Relaxed structures: amorphous Ti35Zr33La32 oxide

A learned potential made each cell by melting and quenching, and DFT then relaxed it at 0 K.

A cell of the glass, with its volume free (La12O66Ti12Zr12), relaxed in r2SCAN+rVV10:
102
Lattice="11.1838 0 0 0 11.1838 0 0 0 11.1838" pbc="T T T"
Zr 10.807 10.382 0.207
O 10.315 6.118 0.524
O 5.424 7.664 0.457
La 3.249 8.887 0.582
O 8.29 1.279 0.761
Ti 7.037 8.752 0.92
Zr 6.289 0.923 1.026
O 2.659 3.673 1.088
O 8.853 9.478 1.183
La 6.095 5.546 1.402
O 6.037 10.157 1.391
O 0.082 0.743 1.463
O 4.36 1.515 1.612
O 0.169 9.18 1.843
La 9.934 2.552 1.968
O 7.478 7.515 2.339
O 2.677 7.011 2.36
Ti 3.464 3.055 2.526
O 0.154 4.519 2.597
O 5.202 3.839 2.727
O 8.085 4.097 2.786
Zr 9.649 8.518 2.777
O 3.036 9.786 2.868
O 6.639 1.28 3.022
O 2.438 1.693 3.281
La 0.842 10.899 3.382
Zr 1.481 5.71 3.464
O 5.558 9.118 3.748
O 11.124 7.225 3.846
La 4.588 0.251 3.898
Zr 6.725 3.094 3.941
O 5.151 6.613 3.873
Zr 3.611 8.151 3.902
O 2.843 4.28 3.969
O 9.768 10.031 3.961
O 10.666 1.66 4.149
Ti 6.59 7.735 4.105
La 9.38 5.319 4.405
O 8.477 7.559 4.54
O 2.407 6.949 5.035
O 5.119 2.484 5.19
La 1.306 2.736 5.192
O 6.921 4.739 5.335
O 0.406 5.05 5.303
O 8.013 2.367 5.392
Ti 0.635 7.606 5.631
La 9.179 0.431 5.658
O 2.969 0.871 5.744
O 1.018 9.34 5.65
O 3.772 9.408 5.651
O 6.252 10.886 5.719
La 4.513 5.194 5.815
O 6.53 8.014 6.028
O 10.133 7.085 6.376
Ti 8.484 7.977 6.524
Ti 5.427 9.597 6.531
O 9.261 4.7 6.734
O 0.189 0.524 6.763
O 3.057 3.47 6.768
Zr 4.427 1.909 6.977
Zr 7.644 3.509 7.045
O 8.79 9.664 7.049
Zr 2.154 10.661 7.035
Ti 10.918 5.277 7.331
O 1.112 6.702 7.273
O 0.535 3.507 7.51
O 5.633 4.092 7.573
O 4.378 11.082 7.646
O 4.335 6.858 7.67
O 9.169 2.073 7.929
O 6.238 1.68 8.031
O 8.18 7.465 8.212
O 6.115 9.428 8.312
O 2.008 1.052 8.434
O 2.456 9.223 8.359
Zr 11.176 1.673 8.458
Ti 2.313 3.508 8.536
Zr 2.586 7.265 8.493
Ti 5.814 0.003 8.957
O 2.409 5.164 9.018
Ti 8.44 9.452 9.007
O 3.942 2.68 9.136
O 7.628 3.868 9.121
O 10.559 5.48 9.094
La 6.137 6.989 9.292
Ti 5.679 3.55 9.437
O 7.701 11.178 9.447
O 10.041 9.429 9.682
Zr 8.412 2.017 9.986
O 1.208 2.96 9.958
O 10.308 0.921 10.085
O 5.217 4.954 10.395
O 7.439 8.669 10.351
O 4.847 0.022 10.467
Ti 9.281 5.326 10.53
O 2.392 7.24 10.511
O 6.35 2.312 10.672
La 2.709 1.315 10.919
O 7.658 5.984 10.934
O 9.546 3.53 10.957
O 1.631 10.42 11.009
La 1.227 5.234 11.143

A cell of the glass, with its volume free (La12O66Ti12Zr12), relaxed in r2SCAN+rVV10:
102
Lattice="11.0142 0 0 0 11.0142 0 0 0 11.0142" pbc="T T T"
O 1.319 6.069 0.061
La 6.259 0.259 0.348
O 3.924 6.56 0.254
O 3.9 0.447 0.388
Zr 10.251 0.97 0.389
Ti 4.746 8.21 0.551
O 8.269 3.908 0.709
O 1.155 0.761 0.949
La 10.461 4.772 0.876
O 4.211 4.238 1.121
Ti 2.599 5.55 1.235
O 0.455 8.737 1.413
O 1.601 3.973 1.538
O 3.275 8.965 1.621
La 9.09 8.249 1.844
O 5.765 9.338 1.827
O 10.008 2.434 1.904
O 9.363 10.714 1.859
Zr 3.832 10.913 2.322
O 3.226 1.89 2.43
O 5.665 1.153 2.47
Ti 8.308 3.149 2.528
O 6.568 3.884 2.699
O 2.401 6.658 2.694
Zr 4.7 3.164 2.947
O 10.676 6.569 2.887
Zr 1.164 8.311 3.215
La 1.073 2.145 3.269
O 9.002 4.483 3.433
O 2.09 10.579 3.43
O 7.635 7.498 3.669
Ti 9.368 10.78 3.664
O 8.11 1.683 3.777
O 4.946 6.877 3.811
Zr 5.964 8.607 3.874
O 10.272 9.126 3.949
O 3.569 4.532 4.002
O 7.651 10.114 4.166
O 4.706 10.472 4.247
Ti 3.287 6.231 4.407
Zr 6.367 0.831 4.537
O 10.526 0.828 4.489
Ti 10.742 5.601 4.518
O 0.308 3.938 4.557
La 6.995 5.369 4.553
O 5.433 2.568 4.823
O 2.689 8.643 4.84
O 1.268 6.642 5.021
Ti 2.926 10.61 5.14
O 2.326 1.418 5.198
O 9.341 6.065 5.677
O 6.099 8.617 5.844
La 9.311 2.176 6
La 8.73 8.312 5.998
O 7.527 3.886 6.335
O 3.691 6.425 6.251
O 7.132 0.966 6.402
O 1.857 10.325 6.606
O 4.15 0.543 6.764
O 6.887 6.381 6.766
Zr 2.058 8.016 6.772
O 3.681 3.389 6.858
O 0 8.417 6.936
O 9.399 10.5 6.953
O 10.162 4.012 7.071
Zr 2.378 1.824 7.152
La 5.837 2.61 7.4
Ti 5.59 7.592 7.388
O 0.296 1.533 7.523
O 3.969 8.845 7.511
Zr 8.514 5.162 7.667
Zr 0.215 10.365 7.816
Zr 3.227 5.085 7.892
O 1.673 6.332 7.927
Ti 4.167 10.53 8.337
O 1.686 3.537 8.428
O 8.858 7.149 8.367
O 6.708 8.539 8.445
O 8.435 2.434 8.482
Ti 10.913 3.295 8.622
O 4.827 6.222 8.63
La 7.985 10.919 8.628
O 1.506 8.952 8.816
O 5.682 0.382 8.9
O 2.722 0.632 8.919
O 7.129 4.774 9.232
La 0.009 7.103 9.317
O 10.024 4.81 9.38
O 3.95 4.028 9.507
O 10.493 10.675 9.719
Ti 7.743 7.674 9.941
Ti 7.769 3.096 10.154
O 4.451 9.246 10.186
O 10.993 2.598 10.367
Zr 5.339 5.115 10.436
O 6.051 2.776 10.465
O 7.942 9.316 10.63
O 8.259 1.286 10.77
La 2.701 2.446 10.919
La 1.92 9.824 10.89
O 9.186 6.938 10.995
O 6.349 7.034 11.001

A cell of the glass, with its volume free (La12O66Ti12Zr12), relaxed in r2SCAN+rVV10:
102
Lattice="11.1542 0 0 0 11.1542 0 0 0 11.1542" pbc="T T T"
O 3.694 6.566 0.132
O 3.318 9.223 0.322
O 8.176 0.317 0.533
La 2.512 0.068 0.628
O 11.119 0.197 0.731
Ti 6.509 10.38 0.713
O 3.981 1.785 0.811
O 6.599 2.695 0.799
O 9.628 6.701 0.875
O 1.173 2.619 1.063
O 5.779 5.659 1.122
Zr 9.72 4.644 1.23
La 2.176 5.046 1.26
O 1.17 7.194 1.364
Ti 9.546 10.338 1.497
O 9.636 2.599 1.566
La 7.519 7.21 1.714
O 10.624 8.912 1.939
O 5.196 10.496 2
La 4.035 8.033 2.101
O 7.887 9.595 2.15
Ti 0.069 1.574 2.293
Zr 6.212 4.053 2.261
O 8.066 4.854 2.402
O 11.136 5.217 2.509
O 1.806 0.472 2.829
Ti 10.829 7.123 2.759
O 4.154 3.571 2.867
O 9.834 0.349 2.955
O 3.222 6.067 3.353
La 4.656 1.161 3.47
O 9.057 7.346 3.563
O 2.525 8.925 3.739
O 6.66 2.6 3.823
O 6.069 7.721 3.795
O 0.228 2.372 3.863
O 5.872 5.019 4.29
Ti 1.849 10.492 4.255
Ti 3.694 4.606 4.371
O 0.263 7.122 4.426
La 8.962 2.064 4.463
La 7.739 9.388 4.52
O 5.933 10.915 4.946
O 2.052 4.31 5.149
O 0.287 10.282 5.17
O 3.269 11.151 5.187
O 9.96 4.074 5.386
Ti 6.221 3.542 5.533
La 2.214 7.185 5.533
O 4.549 3.011 5.642
Zr 5.811 6.726 5.594
La 9.505 6.281 5.708
O 8.622 11.106 5.925
Zr 0.54 3.179 5.955
O 4.011 5.702 5.977
O 4.559 8.289 6.151
O 10.49 1.567 6.303
O 7.478 7.631 6.323
O 7.423 2.399 6.384
Zr 4.717 10.207 6.403
Ti 10.472 10.88 6.575
O 2.119 2.006 6.828
O 6.492 4.901 6.868
O 0.23 6.568 7.134
O 10.007 8.997 7.203
O 1.869 8.553 7.361
Zr 7.581 0.771 7.592
O 6.382 10.352 7.673
O 0.797 4 7.922
La 3.434 4.093 7.87
O 0.587 11.073 7.921
O 9.124 5.118 7.973
O 3.498 10.521 8.039
Ti 2.444 0.853 8.136
Ti 0.279 8.222 8.081
O 9.055 11.085 8.604
O 3.951 1.912 8.753
Zr 7.439 4.512 8.802
O 4.223 6.274 8.772
Zr 10.916 5.427 8.886
La 7.975 8.566 8.919
O 7.297 2.295 9.147
O 9.921 7.36 9.325
La 3.165 8.268 9.435
O 6.861 6.349 9.586
O 1.135 6.896 9.591
O 5.381 4.115 9.722
O 1.586 1.142 9.84
Zr 10.765 11.12 9.792
O 0.856 9.385 9.852
O 10.29 2.015 9.996
O 2.466 3.838 10.17
Ti 5.153 5.857 10.3
Zr 5.138 2.077 10.449
Ti 0.969 2.891 10.424
O 5.811 0.202 10.471
O 8.5 4.234 10.614
O 0.03 4.584 10.791
O 9.591 9.527 10.768
Zr 8.448 2.167 10.94
Zr 11.039 7.967 11.077
O 6.524 8.728 11.109

A cell of the glass, with its volume free (La12O66Ti12Zr12), relaxed in r2SCAN+rVV10:
102
Lattice="11.0854 0 0 0 11.0854 0 0 0 11.0854" pbc="T T T"
O 10.177 7.115 0.081
O 2.313 2.922 0.232
O 6.12 0.813 0.346
O 8.161 8.851 0.255
Zr 4.671 10.433 0.629
O 2.75 9.693 0.848
O 7.367 6.428 1.005
O 1.523 6.962 0.969
La 1.472 0.709 1.116
La 8.464 1.79 1.097
Zr 5.022 2.478 1.259
O 5.201 4.553 1.297
O 0.106 9.284 1.272
Ti 9.494 9.899 1.418
O 3.751 0.954 1.516
Ti 11.006 7.246 1.856
O 10.27 0.488 2.025
Zr 6.881 8.351 1.963
O 5.113 6.864 2.085
O 10.65 5.479 2.223
O 9.263 8.107 2.41
O 5.354 9.588 2.37
O 6.668 2.465 2.454
La 3.125 8.083 2.468
O 7.954 10.334 2.477
Ti 4.626 5.081 3.033
O 9.458 2.801 3.067
O 3.968 3.236 3.087
La 8.309 4.879 3.371
O 3.036 5.81 3.37
O 1.38 1.73 3.455
O 0.674 7.693 3.622
Zr 10.431 1.259 3.925
La 6.542 0.685 4.026
O 7.234 7.793 3.985
O 4.153 0.699 4.151
Ti 2.976 2.165 4.306
O 5.923 4.979 4.355
La 0.95 5.299 4.389
Zr 9.504 8.249 4.441
O 2.851 9.4 4.386
O 10.574 10.18 4.398
O 9.553 6.254 4.79
O 8.7 0.869 5.221
O 5.612 9.949 5.224
O 8.004 3.648 5.31
O 2.47 3.629 5.389
Ti 1.481 8.514 5.372
Ti 3.593 10.677 5.53
Ti 6.649 8.577 5.579
O 5.527 2.37 5.667
O 10.783 2.39 5.697
O 2.27 7.032 5.844
O 2.582 1.145 5.999
Ti 6.227 3.91 5.98
O 8.337 9.059 6.019
O 10.852 8.15 6.089
Zr 8.866 2.348 6.592
O 0.502 4.898 6.623
O 1.751 9.912 6.64
La 10.422 10.433 6.72
Zr 1.306 3.014 6.955
O 5.878 7.807 7.053
O 5.214 5.023 7.209
O 4.264 10.506 7.28
O 7.896 5.393 7.429
La 10.071 6.472 7.567
O 7.155 2.962 7.651
O 0.673 1.227 7.848
La 2.822 6.149 7.99
Ti 6.37 6.192 8.033
O 8.924 0.562 8.164
Zr 2.521 0.126 8.286
O 9.796 3.129 8.288
O 3.336 1.956 8.486
O 10.175 9.054 8.648
O 1.788 3.979 8.731
O 2.884 8.598 8.725
Zr 4.872 8.952 8.818
O 6.596 10.139 8.8
La 5.823 1.323 8.873
Ti 8.112 3.98 9.068
O 0.815 6.518 9.077
O 4.919 6.898 9.109
O 7.938 7.567 9.079
Zr 8.419 9.658 9.423
Zr 10.434 1.335 9.456
O 4.1 10.752 9.743
O 6.747 5.289 9.786
O 1.086 0.018 9.914
Ti 3.218 3.37 9.886
O 9.352 5.183 9.875
O 7.82 2.621 10.133
La 1.042 8.611 10.218
O 4.959 2.922 10.323
O 3.483 5.235 10.318
Ti 8.48 6.72 10.642
La 0.545 4.872 10.838
O 9.369 10.989 10.761
O 10.66 2.502 11.004
O 5.355 8.451 11.004
Zr 5.252 6.149 11.068
